Relaxed structures from a DFT study of the Σ33 (441)[1-10] symmetric tilt grain boundary in bcc Ta

They can include metastable forms and reference structures, such as a clean host or a free molecule. Learned potentials proposed many of the starting structures, and made any amorphous part.

One form of the boundary (Ta174), relaxed in r2SCAN:
174
Lattice="9.3474 0 0 -2.3369 13.4242 0 0 0 25.2467" pbc="T T T"
Ta -0.006 11.009 0.181
Ta 4.676 11.024 0.263
Ta 2.328 9.367 0.474
Ta 7.017 9.36 0.479
Ta 0 7.673 0.769
Ta 4.671 7.676 0.833
Ta 7.02 6.043 1.038
Ta 2.326 6.046 1.056
Ta -0.016 4.42 1.334
Ta 4.691 4.412 1.354
Ta 7.013 2.725 1.685
Ta 2.333 2.754 1.677
Ta 0.024 1.175 2.014
Ta 4.648 1.17 2.015
Ta -0.004 13.044 2.304
Ta 4.674 13.111 2.398
Ta 7.002 11.508 2.546
Ta 2.341 11.508 2.553
Ta -0.007 9.871 2.671
Ta 4.676 9.897 2.701
Ta 7.011 8.116 2.935
Ta 2.334 8.166 2.921
Ta 0.004 6.331 3.45
Ta 4.665 6.305 3.48
Ta 7.014 4.639 3.591
Ta 2.33 4.677 3.572
Ta 0.09 3.036 3.981
Ta 4.582 3.03 3.985
Ta 2.333 1.549 4.62
Ta 4.692 0.075 4.822
Ta 9.327 0.068 4.818
Ta -0.003 11.869 4.888
Ta 4.675 11.888 4.937
Ta -0.027 8.691 5.011
Ta 4.693 8.676 5.013
Ta 2.337 10.255 4.955
Ta 7.004 10.259 4.965
Ta 7.014 1.936 5.142
Ta 2.329 6.829 5.262
Ta 7.01 6.841 5.334
Ta 8.494 4.441 6.049
Ta 5.537 4.432 6.053
Ta 2.339 4.213 6.297
Ta 0.091 6.881 6.961
Ta 4.578 6.872 6.958
Ta 0.039 1.825 7.137
Ta 4.642 1.808 7.16
Ta 2.338 8.721 7.226
Ta 2.334 0.133 7.299
Ta 7.003 8.692 7.289
Ta 0.001 10.279 7.279
Ta 4.668 10.292 7.275
Ta 2.317 11.935 7.289
Ta 7.027 11.932 7.28
Ta 7.012 0.11 7.369
Ta 7.015 3.1 8.108
Ta 7.011 6.098 8.432
Ta 2.335 2.895 8.522
Ta 0.092 4.646 8.617
Ta 4.586 4.642 8.619
Ta 2.338 6.391 8.828
Ta -0.009 8.198 9.302
Ta 4.68 8.195 9.304
Ta 2.334 9.955 9.545
Ta 7.013 10.018 9.545
Ta 0.008 11.603 9.65
Ta 4.667 11.599 9.668
Ta 2.357 13.162 9.838
Ta 6.994 13.165 9.834
Ta 7.008 1.228 10.176
Ta 2.341 1.088 10.372
Ta -0.019 2.754 10.545
Ta 4.696 2.76 10.548
Ta 7.013 4.441 10.793
Ta 2.337 4.466 10.929
Ta 0 6.077 11.143
Ta 4.675 6.076 11.148
Ta 7.01 7.707 11.335
Ta 2.339 7.743 11.418
Ta -0.006 9.421 11.737
Ta 4.681 9.417 11.741
Ta 2.347 11.067 12.018
Ta 7.001 11.075 12.021
Ta 0 12.628 12.333
Ta 4.675 12.678 12.25
Ta 0.002 0.804 12.588
Ta 4.676 0.8 12.588
Ta 7.016 2.415 12.804
Ta 2.335 2.401 12.886
Ta -0.006 4.064 13.102
Ta 4.683 4.057 13.097
Ta 7.011 5.751 13.393
Ta 2.339 5.749 13.456
Ta -0.009 7.382 13.661
Ta 4.684 7.378 13.68
Ta 2.32 9.012 13.977
Ta 7.026 9.005 13.958
Ta -0.003 10.699 14.309
Ta 4.677 10.671 14.301
Ta 6.986 12.249 14.637
Ta 2.362 12.255 14.638
Ta 7.015 0.38 14.927
Ta 2.336 0.313 15.022
Ta 0.008 1.916 15.17
Ta 4.67 1.916 15.176
Ta 2.335 3.528 15.325
Ta 7.018 3.553 15.294
Ta 4.677 5.259 15.545
Ta -0.001 5.308 15.559
Ta 2.346 7.119 16.104
Ta 7.007 7.093 16.074
Ta 4.681 8.747 16.195
Ta -0.004 8.785 16.214
Ta 2.429 10.395 16.609
Ta 6.92 10.388 16.605
Ta 4.677 11.875 17.244
Ta 2.318 13.349 17.445
Ta -2.317 13.356 17.441
Ta 7.014 1.556 17.511
Ta 2.336 1.536 17.56
Ta 0.006 3.166 17.589
Ta 4.673 3.17 17.579
Ta 2.318 4.748 17.636
Ta 7.038 4.734 17.635
Ta -0.004 11.488 17.766
Ta 4.681 6.596 17.885
Ta 0.001 6.583 17.957
Ta -1.483 8.983 18.673
Ta 1.474 8.992 18.676
Ta 4.672 9.211 18.92
Ta 6.919 6.544 19.585
Ta 2.433 6.552 19.581
Ta 4.672 4.704 19.849
Ta 2.368 11.616 19.784
Ta 6.972 11.599 19.761
Ta -0.017 1.493 19.904
Ta 4.694 1.489 19.913
Ta 2.343 3.132 19.898
Ta 7.01 3.145 19.902
Ta 0.008 4.733 19.912
Ta 4.676 13.291 19.923
Ta -0.002 13.314 19.992
Ta -0.005 10.324 20.732
Ta 0 7.326 21.055
Ta 4.675 10.53 21.145
Ta 2.424 8.782 21.243
Ta 6.919 8.779 21.24
Ta 4.673 7.034 21.451
Ta 2.331 5.229 21.928
Ta 7.02 5.226 21.925
Ta -0.002 3.407 22.168
Ta 4.676 3.469 22.169
Ta 2.344 1.825 22.291
Ta 7.003 1.821 22.273
Ta 0.017 0.259 22.457
Ta 4.653 0.263 22.461
Ta 0.002 12.196 22.8
Ta 4.67 12.336 22.995
Ta 2.315 10.665 23.171
Ta 7.03 10.67 23.168
Ta -0.003 8.984 23.417
Ta 4.674 8.958 23.552
Ta 2.336 7.348 23.771
Ta 7.01 7.347 23.766
Ta 0.001 5.717 23.958
Ta 4.671 5.681 24.041
Ta 2.33 4.007 24.364
Ta 7.017 4.004 24.36
Ta 0.009 2.35 24.645
Ta 4.663 2.357 24.641
Ta 2.335 0.746 24.874
Ta 7.01 0.796 24.957
Ta 2.335 12.625 25.212
Ta 7.009 12.621 25.211

One form of the boundary (Ta174), relaxed in r2SCAN:
174
Lattice="9.3474 0 0 -2.3369 13.4242 0 0 0 25.2288" pbc="T T T"
Ta 4.659 11.038 0.164
Ta -0.011 11.063 0.202
Ta 6.997 9.405 0.444
Ta 2.32 9.388 0.461
Ta 4.654 7.714 0.743
Ta -0.017 7.686 0.863
Ta 2.327 6.056 1.035
Ta 6.99 6.064 1.039
Ta 4.654 4.445 1.286
Ta -0.007 4.422 1.377
Ta 2.315 2.727 1.657
Ta 7.007 2.761 1.659
Ta 4.683 1.142 1.94
Ta -0.037 1.203 2.007
Ta 4.666 13.095 2.319
Ta -0.019 13.144 2.37
Ta 2.326 11.552 2.535
Ta 7.002 11.56 2.519
Ta 4.658 9.911 2.64
Ta -0.006 9.974 2.661
Ta 2.32 8.146 2.902
Ta 7.008 8.197 2.88
Ta 4.647 6.408 3.364
Ta 6.886 4.677 3.539
Ta 2.385 4.64 3.575
Ta -0.035 6.125 3.708
Ta 4.696 2.97 3.837
Ta -0.083 3.095 4.041
Ta 6.991 1.644 4.742
Ta 0.002 0.093 4.791
Ta 4.653 0.083 4.857
Ta 0.012 8.674 4.935
Ta 2.329 10.262 4.926
Ta 7.009 10.27 4.92
Ta 0.005 11.905 4.919
Ta 4.66 11.898 4.88
Ta 4.645 8.721 4.973
Ta 2.351 1.891 5.126
Ta 6.931 6.902 5.22
Ta 2.398 6.832 5.289
Ta 4.183 4.365 6.005
Ta 1.174 4.419 6.085
Ta 7.515 4.361 6.161
Ta -0.058 6.831 6.875
Ta -0.01 1.887 7.041
Ta 4.751 6.902 6.953
Ta 2.32 8.68 7.221
Ta 7.042 8.715 7.2
Ta -0.003 10.269 7.236
Ta 7.029 0.089 7.314
Ta 4.686 10.264 7.253
Ta 2.345 11.886 7.279
Ta 7.009 11.918 7.259
Ta 2.337 0.089 7.372
Ta 4.693 1.652 7.42
Ta 2.424 3.098 8.13
Ta 6.987 2.968 8.33
Ta 2.369 6.143 8.475
Ta -0.045 4.636 8.593
Ta 4.796 4.681 8.631
Ta 7.039 6.4 8.805
Ta 0.013 8.148 9.263
Ta 4.683 8.195 9.29
Ta 7.028 9.924 9.526
Ta 2.341 9.954 9.507
Ta -0.007 11.555 9.648
Ta 4.7 11.555 9.634
Ta 2.336 13.099 9.839
Ta 7.036 13.138 9.81
Ta 7 1.134 10.23
Ta 2.372 1.21 10.155
Ta 0.018 2.724 10.514
Ta 4.678 2.763 10.505
Ta 2.341 4.423 10.793
Ta 7.035 4.44 10.882
Ta 0.007 6.056 11.133
Ta 4.699 6.061 11.131
Ta 2.352 7.678 11.312
Ta 7.031 7.717 11.425
Ta 0.013 9.386 11.711
Ta 4.69 9.4 11.722
Ta 7.031 11.044 11.999
Ta 2.342 11.051 11.972
Ta 0.006 12.655 12.228
Ta 4.687 12.63 12.257
Ta 0.012 0.774 12.539
Ta 4.683 0.787 12.537
Ta 2.352 2.386 12.779
Ta 7.021 2.361 12.816
Ta 0.014 4.02 13.058
Ta 4.691 4.036 13.075
Ta 2.356 5.71 13.358
Ta 7.027 5.738 13.477
Ta 4.684 7.369 13.649
Ta 0.02 7.36 13.654
Ta 2.357 8.98 13.9
Ta 7.018 9.002 13.991
Ta 0.003 10.664 14.273
Ta 4.695 10.697 14.271
Ta 7.048 12.221 14.621
Ta 2.327 12.282 14.554
Ta 2.344 0.33 14.933
Ta 7.03 0.28 14.984
Ta 0.009 1.865 15.133
Ta 4.685 1.872 15.149
Ta 2.353 3.513 15.254
Ta 7.017 3.45 15.275
Ta 0.003 5.227 15.495
Ta 4.69 5.278 15.516
Ta 2.363 7.016 15.978
Ta 0.125 8.747 16.154
Ta 4.625 8.785 16.19
Ta 7.046 7.3 16.322
Ta 2.314 10.454 16.452
Ta 7.094 10.33 16.655
Ta 0.02 11.78 17.356
Ta 7.009 13.331 17.406
Ta 2.351 1.526 17.494
Ta 7.005 1.52 17.534
Ta 0.002 3.154 17.534
Ta 4.681 3.163 17.54
Ta 6.998 4.751 17.55
Ta 2.358 13.341 17.471
Ta 2.365 4.703 17.587
Ta 4.659 11.533 17.741
Ta 0.08 6.523 17.835
Ta 4.613 6.592 17.904
Ta 2.828 9.059 18.619
Ta 5.837 9.005 18.7
Ta -0.504 9.063 18.776
Ta 7.069 6.593 19.49
Ta 2.259 6.522 19.568
Ta 7.021 11.538 19.656
Ta -0.032 4.709 19.814
Ta 4.69 4.744 19.835
Ta 0.002 1.507 19.873
Ta 4.666 1.538 19.893
Ta 2.324 3.161 19.867
Ta 7.014 3.155 19.851
Ta -0.018 13.335 19.928
Ta 2.317 11.772 20.034
Ta 4.673 13.336 19.987
Ta 4.587 10.326 20.744
Ta 0.023 10.456 20.944
Ta 4.641 7.281 21.09
Ta 2.214 8.743 21.245
Ta 7.055 8.788 21.207
Ta -0.028 7.024 21.419
Ta 2.328 5.229 21.905
Ta 6.998 5.276 21.877
Ta -0.017 3.5 22.141
Ta 4.67 3.471 22.122
Ta 2.31 1.87 22.248
Ta 7.018 1.869 22.262
Ta -0.026 0.286 22.425
Ta 4.674 0.325 22.453
Ta 4.639 12.215 22.769
Ta 0.011 12.29 22.845
Ta 2.332 10.661 23.119
Ta 6.992 10.701 23.128
Ta 4.67 9.001 23.408
Ta -0.025 8.984 23.497
Ta 2.312 7.363 23.745
Ta 7.004 7.369 23.748
Ta 4.659 5.746 23.926
Ta -0.02 5.707 24.039
Ta 2.32 4.024 24.337
Ta 6.998 4.038 24.325
Ta -0.02 2.381 24.613
Ta 4.668 2.373 24.587
Ta 7.004 0.769 24.843
Ta 2.323 0.794 24.872
Ta 2.328 12.637 25.151
Ta 6.999 12.65 25.154

One form of the boundary (Ta172), relaxed in r2SCAN:
172
Lattice="9.3474 0 0 -2.3369 13.4242 0 0 0 25.0475" pbc="T T T"
Ta 2.345 12.982 0.053
Ta 0.013 11.34 0.179
Ta 4.673 11.349 0.187
Ta 7.016 9.724 0.347
Ta 2.344 9.718 0.358
Ta 4.672 7.987 0.629
Ta 0.017 7.97 0.706
Ta 2.327 6.214 1.142
Ta 7.038 6.205 1.193
Ta 4.673 4.562 1.276
Ta 0.019 4.546 1.359
Ta 2.26 2.921 1.643
Ta 7.111 2.931 1.663
Ta 0.005 1.404 2.161
Ta 0.057 13.394 2.411
Ta 4.626 13.389 2.413
Ta 7.01 11.762 2.488
Ta 4.673 10.145 2.628
Ta 0.013 10.172 2.604
Ta 2.347 11.778 2.565
Ta 2.344 8.545 2.703
Ta 7.021 8.555 2.706
Ta 4.679 1.894 2.795
Ta 4.678 6.757 3.049
Ta 0.016 6.514 3.144
Ta 3.132 4.387 3.714
Ta 6.193 4.382 3.727
Ta -0.003 3.568 4.213
Ta 2.285 6.839 4.738
Ta 7.076 6.834 4.719
Ta 0.001 0.105 4.766
Ta 2.25 1.778 4.783
Ta 7.099 1.785 4.781
Ta 0.005 8.694 4.851
Ta 2.348 10.294 4.904
Ta 7.003 10.274 4.9
Ta -0.004 11.92 4.889
Ta 4.682 11.927 4.872
Ta 4.677 0.117 4.994
Ta 4.678 8.641 5.029
Ta 4.67 3.054 5.737
Ta 4.678 5.922 6.009
Ta 1.98 4.477 6.235
Ta 7.364 4.489 6.244
Ta 0.003 6.582 6.553
Ta -0.002 1.923 6.874
Ta 6.98 8.322 6.975
Ta 2.371 8.373 6.968
Ta -0.015 10.075 7.161
Ta 4.689 10.201 7.171
Ta 7.032 11.719 7.207
Ta 2.315 11.734 7.287
Ta -0.105 13.345 7.354
Ta 4.782 13.347 7.36
Ta 4.669 1.216 7.799
Ta 2.374 2.778 8.197
Ta 6.968 2.778 8.196
Ta 4.672 4.487 8.405
Ta -0.003 4.525 8.453
Ta 6.996 6.138 8.694
Ta 2.345 6.154 8.662
Ta 4.679 7.79 8.831
Ta -0.009 7.893 9.058
Ta 2.348 9.589 9.357
Ta 6.995 9.573 9.355
Ta -0.028 11.222 9.6
Ta 4.699 11.241 9.631
Ta 7.008 12.877 9.733
Ta 2.331 12.773 9.909
Ta 2.37 0.918 10.174
Ta 6.967 0.927 10.173
Ta -0.005 2.496 10.352
Ta 4.667 2.56 10.408
Ta 2.325 4.213 10.692
Ta 7.012 4.219 10.717
Ta -0.013 5.888 11.041
Ta 4.673 5.872 10.954
Ta 2.346 7.489 11.225
Ta 6.994 7.484 11.28
Ta 4.649 9.099 11.538
Ta 0.012 9.119 11.579
Ta 2.338 10.817 11.906
Ta 6.997 10.767 11.894
Ta -0.044 12.357 12.196
Ta 4.704 12.364 12.197
Ta -0.006 0.519 12.434
Ta 4.665 0.442 12.577
Ta 2.338 2.075 12.71
Ta 6.997 2.084 12.702
Ta -0.006 3.7 12.87
Ta 4.667 3.707 12.882
Ta 2.339 5.438 13.152
Ta 6.994 5.454 13.23
Ta -0.027 7.219 13.717
Ta 4.684 7.211 13.665
Ta 2.338 8.863 13.8
Ta 6.992 8.878 13.883
Ta -0.1 10.493 14.187
Ta 4.751 10.503 14.167
Ta 7.005 12.02 14.685
Ta 2.385 0.035 14.936
Ta 6.953 0.03 14.935
Ta 0.001 1.662 15.011
Ta 4.663 1.646 15.089
Ta 6.997 3.252 15.128
Ta 2.338 3.28 15.152
Ta -0.01 4.87 15.23
Ta 4.667 4.879 15.227
Ta 2.331 11.531 15.318
Ta 2.332 6.668 15.573
Ta 6.995 6.91 15.667
Ta 3.878 9.037 16.238
Ta 0.817 9.042 16.251
Ta 7.014 9.857 16.737
Ta -0.065 6.59 17.242
Ta 4.725 6.585 17.262
Ta -0.088 11.639 17.305
Ta 4.761 11.646 17.307
Ta 7.01 13.32 17.29
Ta 2.328 1.497 17.396
Ta 7.015 1.504 17.413
Ta 4.662 3.131 17.428
Ta 0.008 3.15 17.424
Ta 7.006 4.731 17.375
Ta 2.334 13.308 17.518
Ta 2.333 4.783 17.552
Ta 2.341 10.37 18.261
Ta 2.333 7.502 18.532
Ta -0.354 8.935 18.767
Ta 5.031 8.948 18.758
Ta 7.008 6.842 19.077
Ta 7.013 11.501 19.398
Ta 0.03 5.102 19.499
Ta 4.64 5.051 19.492
Ta -0.022 1.705 19.731
Ta 2.322 3.224 19.695
Ta 7.025 3.349 19.685
Ta 4.696 1.69 19.81
Ta 2.229 0.078 19.884
Ta 7.116 0.079 19.878
Ta 2.341 12.208 20.322
Ta 0.043 10.646 20.72
Ta 4.637 10.646 20.721
Ta 2.339 8.937 20.928
Ta 7.014 8.899 20.976
Ta 0.014 7.287 21.217
Ta 4.666 7.27 21.186
Ta 2.332 5.634 21.355
Ta 7.02 5.531 21.582
Ta 4.663 3.835 21.881
Ta 0.016 3.851 21.879
Ta 7.039 2.202 22.124
Ta 2.312 2.184 22.154
Ta 0.002 0.547 22.257
Ta 4.679 0.651 22.433
Ta 0.044 12.497 22.697
Ta 4.641 12.506 22.698
Ta 2.344 10.864 22.932
Ta 7.016 10.929 22.876
Ta -0.001 9.206 23.241
Ta 4.686 9.212 23.216
Ta 2.337 7.553 23.477
Ta 7.024 7.536 23.565
Ta 4.665 5.935 23.749
Ta 0.017 5.94 23.804
Ta 2.361 4.325 24.062
Ta 6.999 4.305 24.103
Ta 4.673 2.607 24.43
Ta 0.014 2.657 24.417
Ta 2.307 1.06 24.721
Ta 7.054 1.067 24.72
Ta 7.017 12.905 24.957

One form of the boundary (Ta90), relaxed in r2SCAN:
90
Lattice="4.6737 0 0 2.3369 13.4242 0 0 0 26.1004" pbc="T T T"
Ta 5.842 9.539 0.193
Ta 3.505 7.875 0.578
Ta 1.168 6.265 0.883
Ta 3.505 4.642 1.125
Ta 1.168 3.009 1.284
Ta 3.505 1.379 1.469
Ta 3.505 13.214 1.716
Ta 5.842 11.574 2.055
Ta 3.505 9.917 2.418
Ta 5.842 8.285 2.878
Ta 3.505 6.661 3.18
Ta 1.168 5.066 3.457
Ta 3.505 3.413 3.611
Ta 1.168 1.812 3.733
Ta 3.505 0.164 4.047
Ta 3.505 11.904 4.24
Ta 5.842 10.516 4.753
Ta 3.505 8.872 5.017
Ta 5.842 7.025 5.609
Ta 3.505 5.294 5.85
Ta 1.168 3.66 5.902
Ta 1.168 0.291 6.08
Ta 3.505 2.014 6.082
Ta 3.505 11.076 7.201
Ta 3.505 7.75 7.323
Ta 5.842 9.53 7.257
Ta 5.842 12.808 7.463
Ta 1.168 1.807 8.161
Ta 3.505 3.517 8.273
Ta 1.168 5.063 8.331
Ta 3.505 6.203 9.369
Ta 5.842 7.881 9.354
Ta 3.505 9.514 9.567
Ta 5.842 11.13 9.657
Ta 3.505 12.791 9.676
Ta 3.505 1.056 10.018
Ta 1.168 2.745 10.603
Ta 3.505 4.248 11.055
Ta 1.168 5.94 11.349
Ta 3.505 7.622 11.709
Ta 5.842 9.224 11.847
Ta 3.505 10.862 11.988
Ta 5.842 12.47 12.173
Ta 1.168 0.605 12.438
Ta 3.505 2.196 12.819
Ta 1.168 3.885 13.243
Ta 3.505 5.549 13.629
Ta 5.842 7.159 13.933
Ta 3.505 8.782 14.175
Ta 5.842 10.416 14.334
Ta 3.505 12.046 14.519
Ta 3.505 0.21 14.766
Ta 1.168 1.85 15.106
Ta 3.505 3.507 15.468
Ta 1.168 5.139 15.929
Ta 3.505 6.764 16.23
Ta 5.842 8.358 16.507
Ta 3.505 10.011 16.661
Ta 5.842 11.612 16.783
Ta 3.505 13.26 17.097
Ta 3.505 1.52 17.29
Ta 1.168 2.908 17.803
Ta 3.505 4.552 18.067
Ta 1.168 6.4 18.659
Ta 3.505 8.13 18.9
Ta 5.842 9.764 18.952
Ta 3.505 11.41 19.132
Ta 5.842 13.134 19.13
Ta 3.505 2.348 20.251
Ta 1.168 3.894 20.307
Ta 3.505 5.674 20.373
Ta 1.168 0.617 20.513
Ta 5.842 11.618 21.212
Ta 3.505 9.907 21.323
Ta 5.842 8.361 21.381
Ta 1.168 5.544 22.404
Ta 3.505 7.222 22.419
Ta 3.505 3.91 22.617
Ta 3.505 0.633 22.726
Ta 1.168 2.294 22.707
Ta 3.505 12.369 23.068
Ta 5.842 10.679 23.653
Ta 3.505 9.176 24.105
Ta 5.842 7.485 24.399
Ta 3.505 5.802 24.759
Ta 1.168 4.201 24.898
Ta 3.505 2.562 25.038
Ta 1.168 0.954 25.223
Ta 5.842 12.82 25.488
Ta 3.505 11.228 25.869

One form of the boundary (Ta88), relaxed in r2SCAN:
88
Lattice="4.6737 0 0 2.3369 13.4242 0 0 0 25.5453" pbc="T T T"
Ta 4.674 9.6 0.097
Ta 2.337 7.938 0.313
Ta 4.674 6.321 0.596
Ta 2.337 4.687 0.939
Ta 4.674 3.022 1.354
Ta 2.337 1.428 1.743
Ta 2.337 13.303 2.051
Ta 4.674 11.7 2.245
Ta 2.337 10.045 2.395
Ta 4.674 8.421 2.527
Ta 2.337 6.734 2.863
Ta 4.674 5.045 3.146
Ta 2.337 3.537 3.593
Ta 4.674 1.868 4.201
Ta 2.337 0.185 4.535
Ta 2.337 11.947 4.562
Ta 4.674 10.323 4.67
Ta 4.674 7.004 4.84
Ta 2.337 8.687 4.866
Ta 4.674 4.328 5.939
Ta 2.337 5.869 5.877
Ta 2.337 2.622 6.048
Ta 4.674 0.185 6.762
Ta 4.674 8.554 6.892
Ta 2.337 10.333 6.966
Ta 4.674 11.881 7.027
Ta 2.337 1.094 8.132
Ta 4.674 2.825 8.131
Ta 2.337 4.477 8.304
Ta 4.674 6.111 8.374
Ta 2.337 7.837 8.623
Ta 4.674 9.656 9.211
Ta 2.337 11.289 9.478
Ta 4.674 12.695 9.982
Ta 4.674 0.962 10.158
Ta 2.337 2.612 10.455
Ta 4.674 4.236 10.602
Ta 2.337 5.897 10.772
Ta 4.674 7.48 11.048
Ta 2.337 9.093 11.381
Ta 4.674 10.718 11.822
Ta 2.337 12.358 12.148
Ta 2.337 0.549 12.486
Ta 4.674 2.162 12.707
Ta 2.337 3.824 12.87
Ta 4.674 5.486 13.086
Ta 2.337 7.104 13.369
Ta 4.674 8.738 13.712
Ta 2.337 10.403 14.127
Ta 4.674 11.996 14.516
Ta 4.674 0.121 14.823
Ta 2.337 1.724 15.018
Ta 4.674 3.379 15.168
Ta 2.337 5.003 15.3
Ta 4.674 6.691 15.636
Ta 2.337 8.38 15.919
Ta 4.674 9.887 16.365
Ta 2.337 11.556 16.974
Ta 4.674 1.477 17.334
Ta 4.674 13.24 17.308
Ta 2.337 3.101 17.443
Ta 4.674 4.737 17.638
Ta 2.337 6.42 17.613
Ta 4.674 7.555 18.649
Ta 2.337 9.096 18.711
Ta 4.674 10.802 18.821
Ta 2.337 13.239 19.534
Ta 4.674 3.091 19.738
Ta 2.337 4.87 19.664
Ta 2.337 1.544 19.8
Ta 2.337 10.599 20.904
Ta 4.674 12.33 20.904
Ta 2.337 7.313 21.147
Ta 4.674 8.948 21.076
Ta 4.674 5.587 21.395
Ta 2.337 3.768 21.984
Ta 4.674 2.136 22.251
Ta 2.337 0.729 22.755
Ta 2.337 12.463 22.93
Ta 4.674 10.812 23.227
Ta 2.337 9.188 23.374
Ta 4.674 7.528 23.545
Ta 2.337 5.944 23.821
Ta 4.674 4.332 24.154
Ta 2.337 2.706 24.594
Ta 4.674 1.067 24.921
Ta 4.674 12.875 25.259
Ta 2.337 11.263 25.48

One form of the boundary (Ta94), relaxed in r2SCAN:
94
Lattice="4.6737 0 0 2.3369 13.4242 0 0 0 27.2678" pbc="T T T"
Ta 2.337 8.925 0.275
Ta 4.674 7.244 0.645
Ta 2.337 5.657 0.974
Ta 4.674 4.112 1.231
Ta 2.337 2.538 1.415
Ta 4.674 0.919 1.586
Ta 4.674 12.732 1.746
Ta 2.337 11.035 2.122
Ta 4.674 9.327 2.421
Ta 2.337 7.8 2.852
Ta 4.674 6.125 3.429
Ta 4.674 2.794 3.769
Ta 2.337 4.444 3.762
Ta 2.337 1.182 3.885
Ta 4.674 11.301 4.096
Ta 2.337 12.977 4.1
Ta 2.337 10.144 5.112
Ta 4.674 8.605 5.188
Ta 2.337 6.893 5.291
Ta 4.674 4.473 5.97
Ta 4.674 12.835 6.138
Ta 4.674 1.187 6.189
Ta 2.337 2.74 6.243
Ta 2.337 5.377 7.357
Ta 4.674 7.104 7.374
Ta 2.337 8.75 7.556
Ta 4.674 10.373 7.618
Ta 2.337 12.095 7.865
Ta 2.337 0.511 8.437
Ta 4.674 2.161 8.685
Ta 2.337 3.575 9.198
Ta 4.674 5.271 9.396
Ta 2.337 6.916 9.725
Ta 4.674 8.518 9.884
Ta 2.337 10.143 10.036
Ta 4.674 11.709 10.277
Ta 2.337 13.322 10.576
Ta 2.337 1.547 10.999
Ta 4.674 3.226 11.321
Ta 2.337 4.903 11.698
Ta 4.674 6.538 11.99
Ta 2.337 8.157 12.213
Ta 4.674 9.738 12.435
Ta 2.337 11.31 12.674
Ta 4.674 12.897 12.885
Ta 4.674 1.116 13.193
Ta 2.337 2.805 13.537
Ta 4.674 4.499 13.909
Ta 2.337 6.18 14.279
Ta 4.674 7.767 14.608
Ta 2.337 9.312 14.865
Ta 4.674 10.886 15.049
Ta 2.337 12.505 15.22
Ta 2.337 0.692 15.38
Ta 4.674 2.389 15.756
Ta 2.337 4.097 16.055
Ta 4.674 5.625 16.486
Ta 2.337 7.299 17.063
Ta 4.674 8.98 17.396
Ta 2.337 10.631 17.403
Ta 4.674 12.242 17.519
Ta 4.674 0.447 17.734
Ta 2.337 2.123 17.73
Ta 4.674 3.281 18.745
Ta 2.337 4.819 18.821
Ta 4.674 6.531 18.925
Ta 2.337 8.952 19.604
Ta 2.337 0.59 19.772
Ta 2.337 12.237 19.823
Ta 4.674 10.684 19.877
Ta 2.337 6.32 21.008
Ta 4.674 8.047 20.991
Ta 4.674 4.674 21.19
Ta 2.337 3.051 21.251
Ta 4.674 1.329 21.499
Ta 4.674 12.913 22.071
Ta 2.337 11.264 22.319
Ta 4.674 9.85 22.832
Ta 2.337 8.153 23.03
Ta 4.674 6.508 23.359
Ta 2.337 4.907 23.518
Ta 4.674 3.281 23.67
Ta 2.337 1.715 23.911
Ta 4.674 0.102 24.209
Ta 4.674 11.877 24.633
Ta 2.337 10.198 24.955
Ta 4.674 8.522 25.332
Ta 2.337 6.886 25.624
Ta 4.674 5.267 25.847
Ta 2.337 3.686 26.069
Ta 4.674 2.114 26.308
Ta 2.337 0.527 26.519
Ta 2.337 12.308 26.827
Ta 4.674 10.619 27.171

One form of the boundary (Ta84), relaxed in r2SCAN:
84
Lattice="4.6737 0 0 2.3369 13.4242 0 0 0 24.4057" pbc="T T T"
Ta 2.337 7.931 0.048
Ta 4.674 6.258 0.346
Ta 2.337 4.618 0.715
Ta 4.674 3.074 1.072
Ta 2.337 1.535 1.395
Ta 2.337 13.364 1.624
Ta 4.674 11.725 1.797
Ta 2.337 10.094 1.938
Ta 4.674 8.362 2.279
Ta 2.337 6.651 2.541
Ta 4.674 5.152 2.966
Ta 2.337 3.491 3.596
Ta 2.337 0.167 3.947
Ta 4.674 1.813 3.925
Ta 2.337 11.968 4.068
Ta 2.337 8.631 4.217
Ta 4.674 10.324 4.265
Ta 2.337 5.976 5.316
Ta 4.674 7.521 5.289
Ta 4.674 4.264 5.425
Ta 2.337 1.776 6.191
Ta 2.337 10.164 6.281
Ta 4.674 0.072 6.415
Ta 4.674 11.946 6.369
Ta 4.674 2.734 7.501
Ta 2.337 4.462 7.48
Ta 4.674 6.12 7.703
Ta 2.337 7.745 7.792
Ta 4.674 9.445 8.028
Ta 2.337 11.218 8.624
Ta 4.674 12.843 8.898
Ta 4.674 0.857 9.298
Ta 2.337 2.576 9.484
Ta 4.674 4.264 9.819
Ta 2.337 5.896 9.987
Ta 4.674 7.532 10.196
Ta 2.337 9.087 10.525
Ta 4.674 10.675 10.829
Ta 2.337 12.266 11.219
Ta 2.337 0.464 11.5
Ta 4.674 2.137 11.741
Ta 2.337 3.81 11.99
Ta 4.674 5.494 12.251
Ta 2.337 7.166 12.549
Ta 4.674 8.806 12.918
Ta 2.337 10.351 13.275
Ta 4.674 11.89 13.598
Ta 4.674 0.061 13.827
Ta 2.337 1.7 14
Ta 4.674 3.33 14.141
Ta 2.337 5.062 14.482
Ta 4.674 6.774 14.744
Ta 2.337 8.272 15.169
Ta 4.674 9.933 15.798
Ta 2.337 11.612 16.128
Ta 4.674 13.257 16.15
Ta 4.674 1.457 16.271
Ta 4.674 4.793 16.42
Ta 2.337 3.1 16.468
Ta 2.337 5.903 17.492
Ta 4.674 7.448 17.518
Ta 2.337 9.16 17.628
Ta 4.674 11.648 18.393
Ta 4.674 3.26 18.484
Ta 2.337 1.479 18.572
Ta 2.337 13.352 18.617
Ta 4.674 8.962 19.683
Ta 2.337 10.69 19.704
Ta 2.337 7.304 19.905
Ta 4.674 5.68 19.994
Ta 2.337 3.979 20.231
Ta 4.674 2.206 20.827
Ta 2.337 0.581 21.101
Ta 2.337 12.567 21.501
Ta 4.674 10.849 21.687
Ta 2.337 9.16 22.022
Ta 4.674 7.528 22.19
Ta 2.337 5.892 22.399
Ta 4.674 4.337 22.728
Ta 2.337 2.749 23.032
Ta 4.674 1.158 23.422
Ta 4.674 12.96 23.703
Ta 2.337 11.287 23.944
Ta 4.674 9.615 24.193
